Relaxed structures from a DFT study of interstitial H near the interface of pseudomorphic Al0.25Ga0.75N on GaN(0001)

They can include metastable forms and reference structures, such as a clean host or a free molecule. Learned potentials proposed many of the starting structures, and made any amorphous part.

A periodic cell (Al40Ga280HN320, charge -1), relaxed in HSE06:
641
Lattice="12.7344 11.0283 0 -12.7344 11.0283 0 0 0 25.7721" pbc="T T T"
N -0.002 1.84 0.703
N -4.78 4.595 0.709
N -1.593 4.596 0.706
N 1.589 4.595 0.703
N 4.778 4.596 0.706
N -6.369 7.353 0.666
N -3.186 7.356 0.709
N -0.001 7.354 0.662
N 3.183 7.356 0.707
N 6.368 7.354 0.665
N -11.142 10.106 0.706
N -7.961 10.108 0.706
N -4.775 10.109 0.711
N -1.595 10.108 0.712
N 1.593 10.108 0.712
N 4.772 10.108 0.712
N 7.96 10.109 0.711
N 11.139 10.108 0.706
N -9.551 12.866 0.659
N -6.367 12.868 0.706
N -3.185 12.866 0.667
N -0.001 12.868 0.713
N 3.182 12.865 0.668
N 6.366 12.868 0.712
N 9.548 12.866 0.662
N -4.777 15.623 0.709
N -1.591 15.622 0.712
N 1.589 15.621 0.712
N 4.776 15.622 0.712
N -3.184 18.383 0.711
N -0.001 18.379 0.664
N 3.183 18.381 0.709
Ga -3.186 3.67 1.332
Ga -0.002 3.677 1.341
Ga 3.183 3.671 1.328
Ga -4.782 6.436 1.336
Ga -1.588 6.438 1.332
Ga 1.586 6.437 1.332
Ga 4.779 6.438 1.332
Ga -9.55 9.19 1.345
Ga -6.37 9.185 1.337
Ga -0.001 9.184 1.338
Ga 6.367 9.185 1.337
Ga -11.139 11.95 1.328
Ga -7.964 11.95 1.331
Ga -1.598 11.949 1.339
Ga 1.595 11.949 1.339
Ga 4.77 11.949 1.339
Ga 11.136 11.95 1.331
Ga -4.773 11.95 1.338
Ga 7.964 11.95 1.338
Ga -6.367 14.703 1.345
Ga -3.185 14.698 1.337
Ga 3.182 14.698 1.338
Ga -4.781 17.465 1.336
Ga -1.588 17.464 1.337
Ga 1.586 17.464 1.336
Ga 4.779 17.464 1.337
Ga -0.003 20.212 1.332
Ga -3.186 9.191 1.35
Ga 3.183 9.189 1.351
Ga 9.551 9.191 1.351
Ga -0.001 14.704 1.351
Ga 6.366 14.704 1.35
N -3.19 3.672 3.285
N -0.004 3.678 3.287
N 3.185 3.676 3.279
N -4.78 6.435 3.292
N -1.592 6.44 3.285
N 1.589 6.437 3.284
N 4.777 6.44 3.285
N -9.548 9.188 3.293
N -6.37 9.189 3.293
N -3.187 9.192 3.301
N -0.001 9.187 3.294
N 3.183 9.189 3.302
N 6.368 9.19 3.293
N 9.551 9.191 3.301
N -11.142 11.946 3.279
N -7.96 11.948 3.283
N -4.777 11.949 3.293
N -1.595 11.947 3.295
N 1.592 11.947 3.295
N 4.773 11.947 3.295
N 7.962 11.949 3.294
N 11.138 11.948 3.283
N -6.364 14.703 3.293
N -3.184 14.701 3.293
N -0.001 14.703 3.302
N 3.182 14.701 3.294
N 6.365 14.703 3.301
N -4.777 17.463 3.292
N -1.592 17.461 3.292
N 1.589 17.462 3.292
N 4.777 17.461 3.292
N -0.005 20.214 3.285
Ga -0.002 1.837 3.92
Ga -4.776 4.596 3.931
Ga -1.599 4.599 3.917
Ga 1.592 4.597 3.92
Ga 4.779 4.599 3.918
Ga 0.001 7.349 3.938
Ga 3.18 7.348 3.935
Ga -6.369 7.354 3.936
Ga -3.185 7.352 3.932
Ga 6.367 7.353 3.935
Ga -11.145 10.104 3.917
Ga -7.961 10.114 3.935
Ga -4.78 10.111 3.934
Ga -1.592 10.108 3.934
Ga 1.59 10.107 3.935
Ga 4.775 10.108 3.934
Ga 7.959 10.111 3.934
Ga 11.144 10.114 3.935
Ga -9.552 12.867 3.923
Ga -6.373 12.866 3.935
Ga -3.187 12.865 3.937
Ga -0.002 12.864 3.934
Ga 3.183 12.865 3.937
Ga 6.368 12.864 3.934
Ga 9.554 12.867 3.938
Ga -4.775 15.624 3.931
Ga -1.594 15.623 3.932
Ga 1.592 15.624 3.932
Ga 4.773 15.623 3.932
Ga -3.184 18.381 3.933
Ga -0.002 18.381 3.934
Ga 3.183 18.38 3.931
N 0 1.839 5.863
N -4.782 4.597 5.886
N -1.611 4.606 5.86
N 1.591 4.595 5.863
N 4.791 4.606 5.86
N 0.002 7.347 5.891
N 3.179 7.346 5.889
N -6.371 7.356 5.89
N -3.189 7.356 5.886
N 6.37 7.356 5.887
N -11.144 10.09 5.86
N -7.964 10.116 5.889
N -4.781 10.112 5.888
N -1.592 10.107 5.889
N 1.59 10.106 5.889
N 4.774 10.107 5.89
N 7.961 10.112 5.889
N 11.146 10.116 5.889
N -9.553 12.868 5.865
N -6.375 12.867 5.889
N -3.187 12.864 5.891
N -0.001 12.863 5.889
N 3.183 12.864 5.891
N 6.368 12.864 5.889
N 9.557 12.867 5.891
N -4.771 15.626 5.886
N -1.592 15.621 5.887
N 1.591 15.621 5.888
N 4.773 15.621 5.887
N -3.182 18.383 5.888
N -0.002 18.376 5.887
N 3.183 18.376 5.885
Ga -3.185 3.68 6.524
Ga -0.014 3.684 6.495
Ga 3.195 3.684 6.496
Ga -4.779 6.435 6.526
Ga -1.596 6.433 6.524
Ga 1.591 6.413 6.548
Ga 4.776 6.433 6.524
Ga -9.554 9.19 6.523
Ga -6.376 9.197 6.529
Ga -3.189 9.192 6.527
Ga -0.001 9.182 6.529
Ga 3.182 9.182 6.529
Ga 6.37 9.193 6.527
Ga 9.557 9.196 6.529
Ga -11.144 11.933 6.496
Ga -4.786 11.95 6.529
Ga -1.595 11.944 6.527
Ga 1.59 11.942 6.527
Ga 4.777 11.944 6.527
Ga 7.967 11.95 6.529
Ga -7.978 11.958 6.547
Ga 11.16 11.959 6.547
Ga -6.368 14.707 6.523
Ga -3.184 14.704 6.526
Ga -0.001 14.702 6.526
Ga 3.182 14.703 6.526
Ga 6.366 14.703 6.526
Ga -4.774 17.463 6.526
Ga -1.593 17.46 6.526
Ga 1.591 17.461 6.525
Ga 4.773 17.46 6.526
Ga 0.001 20.219 6.523
N -0.075 3.72 8.411
N 3.255 3.719 8.41
N -11.143 11.864 8.41
N -3.205 3.681 8.477
N -4.783 6.437 8.481
N 1.591 6.394 8.498
N -1.607 6.451 8.478
N 4.787 6.451 8.478
N -9.545 9.172 8.479
N -6.377 9.197 8.483
N -3.192 9.198 8.484
N 0 9.182 8.484
N 3.182 9.182 8.486
N 6.373 9.198 8.482
N 9.558 9.197 8.486
N -1.595 11.944 8.482
N 1.59 11.943 8.482
N 4.776 11.944 8.482
N -7.995 11.968 8.497
N -4.787 11.952 8.483
N 7.968 11.952 8.483
N 11.177 11.969 8.497
N -6.348 14.709 8.48
N -3.179 14.702 8.481
N 0 14.7 8.483
N 3.181 14.701 8.481
N 6.36 14.702 8.483
N -4.77 17.466 8.481
N -1.594 17.455 8.481
N 1.591 17.455 8.481
N 4.775 17.455 8.481
N -0.008 20.2 8.477
Ga 0.106 1.9 9.15
Ga 1.591 4.473 9.149
Ga -4.783 4.597 9.117
Ga -1.612 4.608 9.102
Ga 4.791 4.607 9.102
Ga 0.01 7.33 9.115
Ga 3.171 7.329 9.118
Ga -6.374 7.358 9.114
Ga -3.19 7.358 9.118
Ga 6.371 7.359 9.115
Ga -11.145 10.09 9.102
Ga -7.973 10.132 9.117
Ga -4.786 10.116 9.118
Ga -1.591 10.104 9.117
Ga 1.589 10.102 9.118
Ga 4.775 10.104 9.117
Ga 7.965 10.116 9.118
Ga 11.157 10.133 9.118
Ga -9.658 12.928 9.147
Ga -6.394 12.868 9.118
Ga -3.191 12.864 9.114
Ga -0.002 12.861 9.117
Ga 3.184 12.862 9.115
Ga 6.372 12.863 9.117
Ga 9.576 12.869 9.115
Ga -4.768 15.625 9.117
Ga -1.593 15.621 9.118
Ga 1.592 15.621 9.118
Ga 4.772 15.621 9.118
Ga -3.179 18.385 9.117
Ga -0.004 18.375 9.115
Ga 3.185 18.374 9.118
H 1.588 2.758 9.798
N -0.044 1.81 11.133
N -4.775 4.596 11.076
N -1.594 4.596 11.07
N 1.593 4.647 11.133
N 4.771 4.596 11.069
N -6.368 7.348 11.07
N -3.186 7.35 11.077
N -0.005 7.363 11.074
N 3.187 7.36 11.079
N 6.367 7.353 11.072
N -11.146 10.111 11.069
N -7.952 10.102 11.079
N -4.778 10.11 11.077
N -1.593 10.114 11.075
N 1.588 10.113 11.077
N 4.779 10.114 11.075
N 7.955 10.11 11.078
N 11.138 10.101 11.079
N -9.509 12.841 11.127
N -6.357 12.862 11.079
N -3.181 12.867 11.07
N 0 12.864 11.075
N 3.182 12.866 11.07
N 6.363 12.865 11.075
N 9.539 12.865 11.074
N -4.773 15.624 11.076
N -1.594 15.624 11.076
N 1.593 15.624 11.076
N 4.771 15.624 11.076
N -3.185 18.374 11.075
N -0.001 18.378 11.071
N 3.182 18.376 11.077
Ga -3.179 3.672 11.709
Ga 0.01 3.67 11.7
Ga 3.172 3.668 11.711
Ga -4.777 6.433 11.711
Ga -1.587 6.431 11.709
Ga 4.773 6.431 11.709
Ga 1.589 6.457 11.729
Ga -9.553 9.195 11.697
Ga -6.367 9.184 11.711
Ga -3.185 9.19 11.701
Ga -0.004 9.191 11.711
Ga 3.185 9.193 11.7
Ga 6.366 9.187 11.712
Ga 9.549 9.186 11.7
Ga -7.942 11.937 11.729
Ga -4.771 11.949 11.711
Ga -1.595 11.949 11.711
Ga 1.593 11.948 11.712
Ga 4.772 11.949 11.711
Ga 7.956 11.949 11.711
Ga 11.12 11.937 11.729
Ga -11.142 11.961 11.711
Ga -6.374 14.703 11.697
Ga -3.186 14.702 11.712
Ga -0.001 14.704 11.701
Ga 3.182 14.702 11.712
Ga 6.367 14.704 11.701
Ga -4.78 17.461 11.711
Ga -1.591 17.463 11.712
Ga 1.589 17.463 11.712
Ga 4.776 17.463 11.712
Ga 0 20.221 11.709
N -3.186 3.64 13.675
N 3.185 3.643 13.684
N -0.004 3.677 13.66
N -4.806 6.449 13.675
N -1.563 6.452 13.675
N 1.561 6.466 13.695
N 4.805 6.452 13.675
N -9.551 9.189 13.651
N -6.366 9.152 13.676
N -3.184 9.191 13.651
N -0.003 9.16 13.676
N 3.184 9.195 13.652
N 6.365 9.156 13.675
N 9.547 9.187 13.652
N -11.114 11.961 13.684
N -7.977 11.957 13.695
N -4.742 11.964 13.676
N -1.622 11.966 13.674
N 1.621 11.966 13.675
N 4.743 11.966 13.674
N 7.984 11.964 13.676
N 11.098 11.957 13.695
N -6.368 14.704 13.651
N -3.184 14.669 13.675
N -0.001 14.704 13.651
N 3.182 14.67 13.675
N 6.365 14.704 13.651
N -4.807 17.478 13.675
N -1.563 17.478 13.675
N 1.561 17.478 13.675
N 4.805 17.478 13.675
N -0.002 20.182 13.675
Ga -0.004 1.837 14.283
Ga -4.777 4.593 14.288
Ga -1.59 4.594 14.288
Ga 1.589 4.598 14.284
Ga 4.775 4.594 14.288
Al -6.367 7.351 14.275
Ga -3.184 7.353 14.287
Al -0.003 7.356 14.28
Ga 3.185 7.358 14.293
Al 6.365 7.352 14.274
Ga -11.142 10.109 14.288
Ga -7.959 10.104 14.293
Ga -4.775 10.108 14.289
Ga -1.595 10.11 14.289
Ga 1.592 10.109 14.289
Ga 4.773 10.11 14.289
Ga 7.959 10.108 14.289
Ga 11.138 10.104 14.293
Al -9.548 12.864 14.271
Ga -6.364 12.868 14.294
Al -3.183 12.866 14.276
Ga -0.001 12.868 14.289
Al 3.182 12.867 14.276
Ga 6.365 12.868 14.289
Al 9.545 12.866 14.281
Ga -4.78 15.622 14.287
Ga -1.592 15.622 14.289
Ga 1.589 15.623 14.289
Ga 4.776 15.623 14.289
Ga -3.186 18.381 14.289
Al -0.001 18.381 14.274
Ga 3.182 18.383 14.287
N -0.003 1.872 16.248
N -4.808 4.578 16.247
N -1.565 4.579 16.249
N 1.56 4.58 16.248
N 4.807 4.579 16.249
N -6.368 7.351 16.172
N -3.186 7.388 16.247
N -0.004 7.355 16.177
N 6.367 7.353 16.172
N -11.113 10.089 16.249
N -4.746 10.092 16.248
N -1.624 10.093 16.248
N 1.621 10.093 16.248
N 4.744 10.093 16.248
N 7.988 10.092 16.248
N -9.55 12.865 16.173
N -3.184 12.867 16.172
N -0.001 12.902 16.247
N 3.182 12.867 16.172
N 6.365 12.902 16.248
N 9.546 12.867 16.177
N -4.806 15.606 16.247
N -1.562 15.605 16.247
N 1.56 15.605 16.247
N 4.804 15.605 16.247
N -3.185 18.414 16.248
N -0.001 18.379 16.172
N 3.182 18.414 16.247
N 3.185 7.39 16.252
N -7.99 10.088 16.252
N 11.11 10.088 16.252
N -6.365 12.902 16.252
Ga -3.185 3.669 16.849
Al -0.001 3.676 16.841
Ga 3.182 3.668 16.844
Ga -4.784 6.437 16.848
Ga -1.587 6.437 16.849
Ga 1.583 6.438 16.846
Ga 4.782 6.437 16.849
Al -9.552 9.189 16.845
Ga -6.368 9.181 16.849
Al -3.185 9.19 16.844
Ga -0.002 9.184 16.85
Al 3.183 9.191 16.846
Ga 6.366 9.182 16.848
Al 9.549 9.189 16.846
Ga -11.137 11.952 16.844
Ga -7.967 11.951 16.846
Ga -4.768 11.951 16.849
Ga -1.6 11.952 16.849
Ga 1.598 11.952 16.849
Ga 4.767 11.952 16.849
Ga 7.963 11.951 16.85
Ga 11.134 11.951 16.846
Al -6.368 14.705 16.846
Ga -3.185 14.696 16.848
Al -0.001 14.704 16.845
Ga 3.182 14.696 16.849
Al 6.366 14.705 16.845
Ga -4.784 17.465 16.848
Ga -1.586 17.465 16.848
Ga 1.583 17.465 16.848
Ga 4.781 17.465 16.848
Ga -0.001 20.209 16.849
N -0.002 3.676 18.736
N -9.552 9.189 18.739
N -3.184 9.19 18.738
N 3.182 9.192 18.739
N 9.548 9.189 18.739
N -6.367 14.705 18.739
N -0.001 14.704 18.738
N 6.366 14.704 18.738
N -3.186 3.639 18.808
N 3.183 3.639 18.805
N -4.809 6.452 18.807
N -1.561 6.453 18.808
N 1.558 6.453 18.806
N 4.807 6.452 18.808
N -6.367 9.152 18.808
N -0.001 9.154 18.808
N 6.365 9.153 18.807
N -11.111 11.965 18.805
N -7.992 11.965 18.806
N -4.743 11.966 18.808
N -1.625 11.967 18.807
N 1.623 11.967 18.807
N 4.741 11.967 18.808
N 7.989 11.966 18.808
N 11.108 11.965 18.806
N -3.184 14.667 18.807
N 3.182 14.667 18.807
N -4.809 17.48 18.807
N -1.561 17.48 18.807
N 1.558 17.479 18.806
N 4.807 17.48 18.807
N -0.001 20.18 18.808
Ga -0.001 1.846 19.405
Ga -4.784 4.591 19.41
Ga -1.586 4.591 19.408
Ga 1.584 4.591 19.405
Ga 4.78 4.591 19.408
Al -6.368 7.352 19.409
Ga -3.185 7.36 19.409
Al -0.001 7.353 19.407
Ga 3.182 7.36 19.408
Al 6.366 7.352 19.409
Ga -11.137 10.106 19.407
Ga -7.967 10.105 19.408
Ga -4.769 10.105 19.41
Ga -1.6 10.106 19.41
Ga 1.597 10.106 19.41
Ga 4.768 10.106 19.41
Ga 7.964 10.105 19.41
Ga 11.134 10.105 19.408
Al -9.552 12.866 19.405
Ga -6.368 12.874 19.408
Al -3.184 12.866 19.409
Ga -0.001 12.874 19.41
Al 3.182 12.866 19.41
Ga 6.365 12.874 19.41
Al 9.549 12.866 19.407
Ga -4.783 15.62 19.41
Ga -1.586 15.619 19.41
Ga 1.584 15.619 19.41
Ga 4.781 15.619 19.41
Ga -3.185 18.388 19.409
Al -0.001 18.38 19.408
Ga 3.182 18.388 19.409
N -6.369 7.352 21.298
N -0.002 7.353 21.298
N 6.367 7.353 21.299
N -9.552 12.866 21.295
N -3.184 12.866 21.299
N 3.182 12.866 21.3
N 9.549 12.866 21.297
N -0.001 18.379 21.298
N -0.001 1.875 21.365
N -4.81 4.577 21.368
N -1.561 4.577 21.366
N 1.558 4.577 21.365
N 4.807 4.577 21.366
N -3.186 7.39 21.368
N 3.183 7.391 21.367
N -11.111 10.09 21.366
N -7.992 10.09 21.366
N -4.744 10.091 21.368
N -1.626 10.091 21.369
N 1.623 10.091 21.369
N 4.742 10.091 21.369
N 7.99 10.09 21.368
N 11.109 10.09 21.367
N -6.368 12.904 21.367
N -0.001 12.904 21.369
N 6.365 12.904 21.369
N -4.808 15.605 21.368
N -1.56 15.604 21.368
N 1.558 15.604 21.368
N 4.806 15.604 21.368
N -3.185 18.417 21.368
N 3.182 18.417 21.368
Ga -3.185 3.668 21.969
Al -0.001 3.676 21.968
Ga 3.182 3.668 21.967
Ga -4.784 6.438 21.971
Ga -1.586 6.438 21.969
Ga 1.583 6.438 21.968
Ga 4.782 6.438 21.969
Al -9.552 9.19 21.97
Ga -6.368 9.181 21.97
Al -3.185 9.191 21.973
Ga -0.001 9.182 21.971
Al 3.182 9.191 21.972
Ga 6.366 9.182 21.972
Al 9.549 9.19 21.971
Ga -11.136 11.952 21.967
Ga -7.968 11.952 21.968
Ga -4.769 11.952 21.971
Ga -1.6 11.952 21.972
Ga 1.598 11.952 21.973
Ga 4.767 11.952 21.972
Ga 7.965 11.951 21.971
Ga 11.134 11.952 21.968
Al -6.368 14.704 21.97
Ga -3.185 14.696 21.972
Al -0.001 14.704 21.973
Ga 3.182 14.695 21.972
Al 6.366 14.704 21.973
Ga -4.784 17.466 21.971
Ga -1.586 17.465 21.971
Ga 1.583 17.465 21.971
Ga 4.782 17.465 21.971
Ga -0.001 20.209 21.969
N -3.186 3.637 23.925
N 3.183 3.637 23.923
N -0.002 3.677 23.861
N -4.811 6.453 23.927
N -1.559 6.454 23.925
N 1.556 6.454 23.924
N 4.809 6.454 23.925
N -9.552 9.189 23.863
N -6.368 9.15 23.926
N -3.185 9.191 23.866
N -0.001 9.152 23.927
N 3.182 9.191 23.865
N 6.366 9.151 23.928
N 9.549 9.19 23.864
N -11.109 11.967 23.923
N -7.994 11.967 23.924
N -4.741 11.967 23.927
N -1.627 11.967 23.929
N 1.625 11.967 23.929
N 4.74 11.967 23.929
N 7.991 11.967 23.927
N 11.106 11.967 23.924
N -6.367 14.705 23.863
N -3.184 14.664 23.928
N -0.001 14.704 23.866
N 3.182 14.664 23.929
N 6.365 14.704 23.866
N -4.81 17.481 23.927
N -1.559 17.481 23.928
N 1.556 17.48 23.927
N 4.809 17.481 23.928
N -0.002 20.178 23.925
Ga -0.001 1.843 24.525
Ga -4.782 4.593 24.53
Ga -1.589 4.593 24.527
Ga 1.586 4.593 24.525
Ga 4.779 4.593 24.527
Al -6.369 7.352 24.54
Ga -3.185 7.358 24.53
Al -0.001 7.353 24.537
Ga 3.182 7.358 24.528
Al 6.367 7.353 24.539
Ga -11.139 10.106 24.527
Ga -7.964 10.107 24.528
Ga -4.773 10.107 24.531
Ga -1.597 10.107 24.532
Ga 1.595 10.107 24.532
Ga 4.77 10.107 24.532
Ga 7.962 10.107 24.531
Ga 11.137 10.107 24.527
Al -9.552 12.866 24.534
Ga -6.368 12.871 24.528
Al -3.185 12.866 24.541
Ga -0.001 12.871 24.533
Al 3.182 12.866 24.542
Ga 6.366 12.871 24.532
Al 9.549 12.866 24.537
Ga -4.78 15.621 24.53
Ga -1.589 15.621 24.532
Ga 1.586 15.62 24.532
Ga 4.779 15.621 24.532
Ga -3.185 18.386 24.531
Al -0.001 18.38 24.539
Ga 3.182 18.385 24.53
